Relaxed point defects in MgCN2 (R-3m)

Each is one defect in a periodic cell, named by the atoms that it adds and removes. Nearby atoms may have rearranged, and its site needn't be the most stable one. Unless it was free, the lattice is the bulk crystal's, which may come from another functional.

One N vacancy (C18Mg18N35, atomic moments summing to 0.5 μB), loosely relaxed in r2SCAN+rVV10:
71
Lattice="4.8729 8.4402 0 -4.8729 8.4402 0 3.2486 1.8756 9.4142" pbc="T T T"
Mg 0.015 0.011 0.041
Mg -1.611 2.823 0.026
Mg 1.635 2.825 0.027
Mg -3.237 5.638 0.023
Mg -1.61 8.448 0.024
Mg 0.008 11.261 0.015
N -1.594 4.712 1.117
N 1.633 4.757 1.071
N 0.059 7.48 1.068
N 3.247 7.505 1.122
N 1.639 10.321 1.13
N 0.007 13.146 1.127
N 0.019 1.892 1.216
N -3.227 7.514 1.215
N -1.613 10.324 1.165
C -1.618 4.694 2.343
C 1.615 4.715 2.3
C 0.018 7.479 2.297
C 3.237 7.495 2.352
C -1.637 10.306 2.394
C 1.622 10.31 2.356
C 4.883 10.278 2.443
C -0.006 13.129 2.353
C 1.598 15.968 2.442
N 1.599 4.666 3.526
N -0.029 7.484 3.524
N 3.231 7.485 3.582
N -1.658 10.29 3.62
N 1.606 10.301 3.583
N -0.018 13.111 3.581
N 3.229 13.115 3.572
N 4.868 10.234 3.674
N 1.556 15.972 3.672
Mg 3.237 3.739 4.702
Mg 1.598 6.546 4.69
Mg 4.832 6.518 4.732
Mg -0.01 9.366 4.703
Mg 3.194 9.357 4.738
Mg 1.609 12.178 4.712
Mg 4.861 12.176 4.71
Mg 3.235 14.998 4.712
Mg 6.479 9.36 4.917
N -0.015 5.613 5.825
N 3.221 5.625 5.832
N 1.611 8.409 5.831
N 3.238 11.227 5.846
N 1.598 14.066 5.844
N 1.633 2.888 5.864
N -1.548 8.405 5.864
N -0.004 11.248 5.873
C 5.105 8.57 6.702
C 1.642 2.85 7.09
C -0.002 5.625 7.054
C 3.238 5.607 7.058
C -1.583 8.438 7.089
C 1.602 8.439 7.057
C 0 11.253 7.1
C 3.245 11.251 7.073
C 1.619 14.063 7.071
N 4.814 8.403 7.903
N 3.25 5.584 8.284
N 1.588 8.467 8.283
N 0.005 11.259 8.329
N 3.256 11.268 8.298
N 6.525 11.262 8.315
N 1.638 14.066 8.297
N 4.883 14.076 8.281
N 3.267 16.907 8.315
Mg 3.277 7.521 9.281
Mg 4.897 10.318 9.361
Mg 1.632 15.967 9.353
